Relaxed crystal structures

Y2HgS4 (Fd-3m), relaxed in r2SCAN+rVV10:
{"group": "Fd-3m", "origin": 2, "cell": {"a": 11.224}, "sites": [["Y", "16c", 0, 0, 0], ["Hg", "8b", 0.375, 0.375, 0.375], ["S", "32e", 0.2428, 0.2428, 0.2428]]}

Y2HgSe4 (P-3m1), relaxed in r2SCAN+rVV10:
{"group": "P-3m1", "cell": {"a": 8.279, "c": 6.898}, "sites": [["Y", "1a", 0, 0, 0], ["Y", "3e", 0.5, 0, 0], ["Hg", "2d", "1/3", "2/3", 0.4103], ["Se", "2d", "1/3", "2/3", 0.7779], ["Se", "6i", 0.1655, 0.8345, 0.2298]]}

Y2HgSe4 (P2/c), relaxed in r2SCAN+rVV10:
{"group": "P2/c", "cell": {"a": 6.951, "b": 8.913, "c": 6.909, "beta": 106.22}, "sites": [["Y", "2e", 0, 0.8624, 0.25], ["Y", "2f", 0.5, 0.1428, 0.25], ["Hg", "2e", 0, 0.3717, 0.25], ["Se", "4g", 0.7438, 0.0875, -0.0066], ["Se", "4g", 0.2274, 0.3599, 0.0207]]}

Y2CdSe4 (P2/c), relaxed in r2SCAN+rVV10:
{"group": "P2/c", "cell": {"a": 6.985, "b": 8.462, "c": 6.954, "beta": 107.59}, "sites": [["Y", "2e", 0, 0.8617, 0.25], ["Y", "2f", 0.5, 0.144, 0.25], ["Cd", "2e", 0, 0.3994, 0.25], ["Se", "4g", 0.7459, 0.1009, -0.0033], ["Se", "4g", 0.2323, 0.3689, 0.0158]]}

Y2CdSe4 (P2/c), relaxed in r2SCAN:
{"group": "P2/c", "cell": {"a": 7.014, "b": 8.675, "c": 6.973, "beta": 107.35}, "sites": [["Y", "2e", 0, 0.8659, 0.25], ["Y", "2f", 0.5, 0.1414, 0.25], ["Cd", "2e", 0, 0.412, 0.25], ["Se", "4g", 0.7448, 0.0963, -0.0041], ["Se", "4g", 0.2267, 0.3619, 0.0177]]}

Lu2CdSe4 (P2/c), relaxed in r2SCAN+rVV10:
{"group": "P2/c", "cell": {"a": 6.823, "b": 8.416, "c": 6.818, "beta": 107.82}, "sites": [["Lu", "2e", 0, 0.864, 0.25], ["Lu", "2f", 0.5, 0.1401, 0.25], ["Cd", "2e", 0, 0.398, 0.25], ["Se", "4g", 0.7458, 0.1009, -0.0036], ["Se", "4g", 0.237, 0.3635, 0.012]]}

La2CdSe4 (P2/c), relaxed in r2SCAN+rVV10:
{"group": "P2/c", "cell": {"a": 7.394, "b": 8.554, "c": 7.258, "beta": 106.03}, "sites": [["La", "2e", 0, 0.8505, 0.25], ["La", "2f", 0.5, 0.1583, 0.25], ["Cd", "2e", 0, 0.3992, 0.25], ["Se", "4g", 0.7471, 0.0935, -0.0012], ["Se", "4g", 0.2234, 0.3852, 0.0231]]}

Lu2HgS4 (P-1), relaxed in r2SCAN+rVV10:
{"group": "P-1", "cell": {"a": 3.891, "b": 5.258, "c": 8.412, "alpha": 86.41, "beta": 92.4, "gamma": 91.2}, "sites": [["Lu", "2i", 0.2555, 0.2391, 0.1279], ["Hg", "1g", 0, 0.5, 0.5], ["S", "2i", 0.2618, 0.7411, 0.0966], ["S", "2i", 0.7731, 0.1819, 0.3423]]}

Y2HgS4 (P-1), relaxed in r2SCAN+rVV10:
{"group": "P-1", "cell": {"a": 4.01, "b": 5.378, "c": 8.486, "alpha": 86.47, "beta": 92.22, "gamma": 91.11}, "sites": [["Y", "2i", 0.256, 0.2386, 0.1315], ["Hg", "1g", 0, 0.5, 0.5], ["S", "2i", 0.2598, 0.7417, 0.0945], ["S", "2i", 0.7721, 0.1878, 0.3481]]}

Lu2HgS4 (P2/c), relaxed in r2SCAN+rVV10:
{"group": "P2/c", "cell": {"a": 6.504, "b": 8.554, "c": 6.493, "beta": 106.11}, "sites": [["Lu", "2e", 0, 0.8645, 0.25], ["Lu", "2f", 0.5, 0.1412, 0.25], ["Hg", "2e", 0, 0.3733, 0.25], ["S", "4g", 0.744, 0.0828, -0.0062], ["S", "4g", 0.2292, 0.351, 0.0166]]}

Lu2HgS4 (P-1), relaxed in r2SCAN:
{"group": "P-1", "cell": {"a": 3.927, "b": 5.266, "c": 8.718, "alpha": 87.24, "beta": 94.34, "gamma": 91.08}, "sites": [["Lu", "2i", 0.2663, 0.2422, 0.1255], ["Hg", "1g", 0, 0.5, 0.5], ["S", "2i", 0.2671, 0.7437, 0.0899], ["S", "2i", 0.8004, 0.1885, 0.3328]]}

Lu2HgS4 (Fd-3m), relaxed in r2SCAN+rVV10:
{"group": "Fd-3m", "origin": 2, "cell": {"a": 11.031}, "sites": [["Lu", "16c", 0, 0, 0], ["Hg", "8b", 0.375, 0.375, 0.375], ["S", "32e", 0.2415, 0.2415, 0.2415]]}

Lu2HgS4 (Pnma), relaxed in r2SCAN+rVV10:
{"group": "Pnma", "cell": {"a": 13.216, "b": 7.706, "c": 6.462}, "sites": [["Lu", "4a", 0, 0, 0], ["Lu", "4c", 0.2674, 0.25, 0.001], ["Hg", "4c", 0.1042, 0.25, 0.4238], ["S", "4c", 0.0903, 0.25, 0.7982], ["S", "4c", 0.423, 0.25, 0.257], ["S", "8d", 0.1737, 0.9921, 0.2213]]}

Lu2CdS4 (Pnma), no spin, relaxed in r2SCAN+rVV10:
{"group": "Pnma", "cell": {"a": 13.182, "b": 7.694, "c": 6.482}, "sites": [["Lu", "4a", 0, 0, 0], ["Lu", "4c", 0.2675, 0.25, -0.0037], ["Cd", "4c", 0.0996, 0.25, 0.4222], ["S", "4c", 0.0898, 0.25, 0.7971], ["S", "4c", 0.4239, 0.25, 0.2537], ["S", "8d", 0.1731, 0.9957, 0.2236]]}
